Relaxed surfaces of NaRaP (P-62m)

Miller indices refer to the conventional cell with roughly a = 8.1 Å, c = 4.8 Å. A slab's termination, or an adsorbate's site, needn't be the most stable one. Unless it was free, the lattice is the bulk crystal's, which may come from another functional.

A (10-10) slab (6 Na, 6 P and 6 Ra atoms), relaxed in r2SCAN with the first 7 atoms held:
18
Lattice="4.793 0 0 0 8.1299 0 0 0 28.3073" pbc="T T F"
Na 0 5.043 11.612
Na 0 2.109 13.307
P 2.396 4.065 13.307
Ra 2.396 7.423 13.307
Na 0 5.043 15.001
P 0 0 15.654
Ra 2.396 2.386 16.215
Na 0 1.406 8.198
P 0 4.014 8.938
Ra 2.396 6.144 8.874
Ra 2.396 2.345 10.533
P 0 8.005 10.828
Ra 2.396 6.536 17.543
P 0 4.06 18.076
Na 0 1.125 18.536
P 2.396 0.435 20.041
Ra 2.396 3.569 20.225
Na 0 7.861 21.197

A (10-10) slab (6 Na, 6 P and 6 Ra atoms), relaxed in r2SCAN:
18
Lattice="4.793 0 0 0 8.1299 0 0 0 28.7772" pbc="T T F"
Ra 2.396 1.963 7.884
P 0 0.152 8.75
Na 0 5.311 9.169
P 2.396 4.024 10.687
Na 0 2.218 10.795
Ra 2.396 7.396 10.924
Na 0 5.056 12.583
P 0 8.091 13.301
Ra 2.396 2.383 13.685
Ra 2.396 6.448 15.092
P 0 4.026 15.477
Na 0 0.991 16.194
Ra 2.396 3.331 17.853
Na 0 6.283 17.982
P 2.396 8.089 18.091
Na 0 1.246 19.608
P 0 4.217 20.027
Ra 2.396 6.028 20.893

A (10-11) slab (18 Na, 18 P and 18 Ra atoms), relaxed in r2SCAN with the first 20 atoms held:
54
Lattice="9.4376 0 0 2.4342 14.6743 0 0 0 27.8062" pbc="T T F"
Na 9.213 6.733 11.922
Na 5.711 14.071 11.922
Ra 6.544 1.263 12.267
Ra 3.042 8.6 12.267
Na 0.749 1.441 12.875
Na 6.685 8.778 12.875
P 8.37 3.995 13.243
P 4.868 11.332 13.243
P 3.651 1.743 13.903
Ra 2.205 4.773 13.903
P 9.587 9.08 13.903
Ra 8.141 12.11 13.903
P 4.868 6.828 14.563
P 10.804 14.165 14.563
Na 5.711 3.809 14.931
Na 2.209 11.146 14.931
Ra 8.141 6.529 15.54
Ra 4.639 13.866 15.54
Na 5.711 0.558 15.884
Na 2.209 7.895 15.884
Na 2.736 12.579 8.191
Ra 4.195 0.314 8.431
Ra 10.087 7.671 8.456
Na 4.386 7.597 8.962
Na 7.711 0.345 9.114
P 2.591 10.054 9.321
P 6 2.653 9.403
P 1.159 0.411 9.889
Ra 9.167 3.579 9.946
Ra 5.778 10.904 10.01
P 7.214 7.973 10.073
P 2.294 5.762 10.517
P 8.29 13.068 10.53
Na 3.274 2.903 10.658
Na 9.211 10.217 10.698
Ra 5.731 5.343 11.436
Ra 2.191 12.661 11.655
Ra 5.527 9.737 16.155
Ra 8.98 2.392 16.378
Na 3.018 2.72 17.035
Na 8.92 10.125 17.215
P 1.325 5.309 17.269
P 7.362 12.619 17.3
P 6.004 2.924 17.712
Ra 4.601 5.867 17.77
Ra 10.662 13.266 17.903
P 2.758 10.15 17.951
P 1.464 0.482 18.389
P 7.29 7.807 18.498
Na 4.695 12.407 18.709
Na 8.006 4.829 18.827
Ra 4.45 0.529 19.348
Ra 10.329 7.697 19.379
Na 5.215 9.27 19.622

A (11-21) slab (12 Na, 12 P and 12 Ra atoms), relaxed in r2SCAN with the first 18 atoms held:
36
Lattice="9.4376 0 0 -1.0675 9.377 0 0 0 26.8287" pbc="T T F"
Na 1.592 1.783 11.06
P 3.651 4.091 11.118
Ra 7.532 8.438 11.657
Na 6.553 4.798 11.922
Na 4.026 7.054 11.922
Ra 5.098 1.344 12.399
Ra 0.758 5.217 12.399
P 8.37 2.328 12.668
P 1.367 8.58 12.668
Na 4.026 4.51 14.16
P 6.085 6.818 14.218
Ra 1.596 1.788 14.758
Na 7.527 0.404 15.023
Na -0.45 7.525 15.023
Ra 7.532 4.071 15.499
Ra 3.193 7.944 15.499
P 4.868 1.93 15.769
P 1.367 5.055 15.769
Na 7.579 8.49 7.975
P 1.057 1.185 8.443
Ra 5.215 5.843 8.648
Na 3.852 1.744 8.764
Na 1.297 4.025 8.764
Ra 7.728 2.399 9.403
Ra 1.509 7.95 9.403
P 8.28 5.789 9.481
P 4.816 8.882 9.481
P 0.164 0.184 17.237
Na 6.469 7.247 17.526
Na 3.027 0.644 17.989
Na 0.298 3.081 17.989
Ra 4.188 4.692 18.182
Ra 6.69 1.191 18.658
P 7.359 4.518 18.652
Ra 0.427 6.781 18.658
P 3.656 7.823 18.652

A (11-20) slab (9 Na, 9 P and 9 Ra atoms), relaxed in r2SCAN with the first 12 atoms held:
27
Lattice="4.793 0 0 0 14.0814 0 0 0 27.8378" pbc="T T F"
Ra 2.396 4.132 11.748
Ra 2.396 9.949 11.748
Na 0 7.041 12.025
Na 0 1.694 13.156
Na 0 12.387 13.156
P 2.396 0 14.134
P 0 4.694 14.134
P 0 9.388 14.134
Ra 2.396 7.041 14.841
Ra 2.396 2.908 15.813
Ra 2.396 11.173 15.813
Na 0 0 16.09
Na 0 0 8.402
Na 0 5.278 9.183
Na 0 8.803 9.183
P 0 2.282 10.22
P 0 11.8 10.22
P 2.396 7.041 10.271
Ra 2.396 0 10.832
Na 0 5.456 17.198
Na 0 8.625 17.198
P 2.396 7.041 18.105
P 0 2.459 18.461
P 0 11.623 18.461
Ra 2.396 0 19.13
Ra 2.396 4.328 19.829
Ra 2.396 9.754 19.829

A (30-31) slab (30 Na, 30 P and 30 Ra atoms), relaxed in r2SCAN:
90
Lattice="8.1299 0 0 0 32.0204 0 0 0 26.4589" pbc="T T F"
Ra 4.574 1.884 8.09
Ra 5.64 12.645 8.233
Na 2.424 15.216 8.303
Na 0.472 4.549 8.355
P 7.675 1.916 8.456
Ra 1.694 28.864 8.621
Na 6.928 31.323 8.642
P 8.062 14.612 9.042
P 4.356 9.802 9.077
Na 5.942 20.847 9.296
P 4.198 30.793 9.268
Ra 1.799 11.842 9.434
P 0.432 25.925 9.426
Na 7.115 9.015 9.58
Ra 5.981 27.996 9.795
Na 3.225 25.231 9.91
Ra 4.721 6.493 9.95
Ra 6.037 16.845 10.088
Ra 0.841 22.763 10.078
P 7.957 6.399 10.357
P 4.014 22.453 10.549
Ra 1.641 0.938 10.595
P 4.025 14.075 10.63
Na 2.892 19.754 10.574
Na 6.979 3.581 10.677
P 8.096 19.451 10.841
Na 1.945 8.472 10.934
P 4.09 3.239 11.039
P 0.077 29.896 11.235
Na 6.145 24.581 11.259
Na 7.341 13.52 11.548
Ra 1.737 16.393 11.525
Ra 5.848 0.434 11.792
Na 3.273 29.732 11.853
P 0.155 10.746 12.031
Ra 4.916 10.69 12.081
P 4.266 26.766 12.362
Ra 0.903 26.811 12.467
Ra 1.73 5.07 12.616
Na 7.189 7.815 12.681
Ra 5.846 21.092 12.835
Na 3.152 23.889 12.938
P 4.118 7.592 13.047
P 4.157 18.197 13.035
Na 2.028 12.874 13.055
P 0.054 2.226 13.412
P 0.092 23.641 13.424
Na 6.093 28.964 13.404
Na 7.217 17.949 13.521
Ra 1.781 20.746 13.624
Na 3.124 2.003 13.778
Ra 5.795 4.747 13.843
Ra 4.968 15.027 13.992
P 0.201 15.072 14.097
Ra 0.851 31.149 14.378
P 4.22 31.092 14.428
Na 7.338 12.106 14.606
Ra 1.783 9.384 14.667
Ra 5.802 25.445 14.934
Na 3.276 28.318 14.911
P 4.142 11.942 15.224
Na 2.08 17.257 15.2
P 0.025 6.579 15.42
Na 6.01 1.346 15.524
P 4.031 22.387 15.618
Na 2.914 6.237 15.781
P 8.09 27.763 15.829
Ra 5.706 8.88 15.864
P 8.079 19.385 15.91
Na 6.957 22.084 15.885
P 3.892 3.419 16.102
Ra 4.906 19.075 16.381
Ra 1.972 24.993 16.37
Ra 0.656 3.325 16.509
Na 7.29 16.607 16.549
Ra 1.916 13.842 16.664
Na 3.05 0.803 16.879
P 4.497 15.914 17.033
Ra 5.864 29.996 17.025
P 0.133 11.045 17.191
Na 1.877 20.991 17.163
P 0.291 0.016 17.382
P 3.997 27.226 17.417
Na 2.863 10.515 17.817
Ra 5.759 12.974 17.838
P 3.61 7.902 18.003
Na 4.536 5.268 18.104
Na 6.489 26.622 18.156
Ra 1.576 29.193 18.226
Ra 0.509 7.934 18.369

A (11-22) slab (18 Na, 18 P and 18 Ra atoms), relaxed in r2SCAN with the first 22 atoms held:
54
Lattice="9.4376 0 0 0 14.0814 0 0 0 28.8004" pbc="T T F"
Ra 8.978 0 12.089
Ra 8.141 4.132 12.583
Ra 8.141 9.949 12.583
Na 3.183 0 12.723
Na 2.209 5.347 13.298
Na 2.209 8.735 13.298
P 6.085 0 13.794
P 1.367 2.347 13.794
P 1.367 11.735 13.794
Ra 5.477 7.041 14.153
Ra 4.639 2.908 14.647
Ra 4.639 11.173 14.647
Na 9.119 7.041 14.788
Na 8.145 1.694 15.362
Na 8.145 12.387 15.362
P 7.303 4.694 15.859
P 2.584 7.041 15.859
P 7.303 9.388 15.859
Ra 1.975 0 16.218
Ra 1.137 4.132 16.712
Ra 1.137 9.949 16.712
Na 5.617 0 16.852
Ra 6.587 0 8.179
Na 0.897 0 8.662
Na 8.451 4.87 9.114
Na 8.451 9.211 9.114
P 8.475 2.183 9.647
P 8.475 11.899 9.647
P 3.691 0 9.823
Ra 3.107 7.041 10.044
Ra 2.237 2.817 10.577
Ra 2.237 11.264 10.577
Na 6.5 7.041 10.866
Na 5.704 1.915 11.045
Na 5.704 12.166 11.045
P 9.422 7.041 11.224
P 4.76 4.807 11.623
P 4.76 9.275 11.623
Na 4.637 5.38 17.399
Na 4.637 8.702 17.399
P 8.613 0 17.821
P 3.828 2.45 17.91
P 3.828 11.631 17.91
Ra 7.079 2.853 18.75
Ra 7.079 11.228 18.75
Ra 7.8 7.041 18.94
Na 1.869 7.041 18.95
Na 1.157 1.762 19.328
Na 1.157 12.32 19.328
P 0.315 4.498 19.79
P 4.639 7.041 19.765
P 0.315 9.583 19.79
Ra 3.302 4.32 20.714
Ra 3.302 9.761 20.714

A (0001) slab (18 Na, 18 P and 18 Ra atoms), relaxed in r2SCAN:
54
Lattice="8.1299 0 0 0 14.0814 0 0 0 30.299" pbc="T T F"
Na 2.249 9.873 6.895
Na 6.329 11.017 6.876
Na 5.668 7.469 7.912
P 7.962 9.122 8.081
P 4.022 11.569 8.21
Ra 1.403 11.465 9.978
Ra 4.946 13.821 10.249
Ra 1.035 7.253 10.311
P 4.322 6.713 10.42
Ra 5.644 9.798 10.355
Ra 1.805 2.888 10.516
Ra 5.946 3.955 10.531
P 0.02 0.31 10.658
P 0.129 4.683 12.638
P 4.152 2.361 12.671
Na 3.25 5.39 12.739
Na 6.193 7.018 12.668
Na 3.166 8.865 12.748
Na 2.081 14.055 12.745
P 0.158 9.402 12.77
P 4.181 11.79 12.828
Na 7.261 12.418 12.757
Na 7.241 1.653 12.907
Ra 0.846 7.048 15.111
P 4.189 7.064 15.06
Ra 5.876 9.938 15.1
Ra 1.783 11.23 15.103
P 0.124 0.023 15.239
Ra 4.911 0.007 15.188
Ra 1.811 2.897 15.199
Ra 5.848 4.19 15.196
Na 3.176 8.694 17.392
P 4.223 2.361 17.529
P 0.116 4.75 17.471
Na 3.196 5.378 17.542
Na 7.231 1.825 17.551
Na 6.146 7.015 17.554
P 0.087 9.402 17.628
Na 7.315 12.431 17.56
Na 2.128 14.059 17.631
P 4.194 11.723 17.661
P 4.085 7.35 19.641
Ra 5.87 9.928 19.783
Ra 1.881 10.996 19.768
Ra 1.579 2.757 19.944
P 0.257 13.754 19.879
Ra 5.1 0.213 19.988
Ra 0.881 6.78 20.05
Ra 5.468 4.424 20.321
P 8.087 4.528 22.089
P 3.897 2.081 22.218
Na 1.603 0.429 22.387
Na 6.314 2.832 23.404
Na 2.264 3.977 23.423
